Relaxed surfaces of MgHfO3 (R-3)

Miller indices refer to the conventional cell with roughly a = 5.2 Å, c = 14.2 Å. A slab's termination, or an adsorbate's site, needn't be the most stable one. Unless it was free, the lattice is the bulk crystal's, which may come from another functional.

A (01-12) slab with F added as an adsorbate (1 F, 4 Hf, 4 Mg and 12 O atoms, net moment 1 μB), relaxed in r2SCAN with the first 10 atoms held:
21
Lattice="5.303 0 0 0 5.6149 0 0 0 21.2016" pbc="T T F"
O 0.811 3.628 6.324
O 1.756 0.808 6.369
Hf 0.138 1.846 6.701
Mg 2.494 4.532 6.747
O 4.185 0.217 7.298
O 3.674 2.972 7.376
Hf 2.716 1.395 8.189
Mg 5.252 4.315 8.156
O 0.792 2.106 8.59
O 1.851 5.004 8.66
O 3.421 1.232 10.036
O 4.472 4.037 10.17
Mg 0.002 2.065 10.475
Hf 2.636 4.832 10.529
O 1.06 0.5 11.365
O 1.552 3.352 11.381
Mg 2.641 1.719 11.925
O 4.323 2.748 12.185
Hf 5.291 4.635 12.284
O 3.543 5.541 12.301
F 0.605 4.603 14.091

A (01-12) slab (4 Hf, 4 Mg and 12 O atoms), relaxed in r2SCAN with the first 10 atoms held:
20
Lattice="5.303 0 0 0 5.6149 0 0 0 21.2016" pbc="T T F"
O 0.811 3.628 6.324
O 1.756 0.808 6.369
Hf 0.138 1.846 6.701
Mg 2.494 4.532 6.747
O 4.185 0.217 7.298
O 3.674 2.972 7.376
Hf 2.716 1.395 8.189
Mg 5.252 4.315 8.156
O 0.792 2.106 8.59
O 1.851 5.004 8.66
O 3.451 1.218 10.042
O 4.51 4.114 10.112
Mg 0.05 1.905 10.545
Hf 2.585 4.826 10.513
O 1.627 3.249 11.327
O 1.116 0.389 11.405
Mg 2.808 1.689 11.955
Hf 5.163 4.374 12.001
O 3.545 5.413 12.333
O 4.49 2.592 12.38
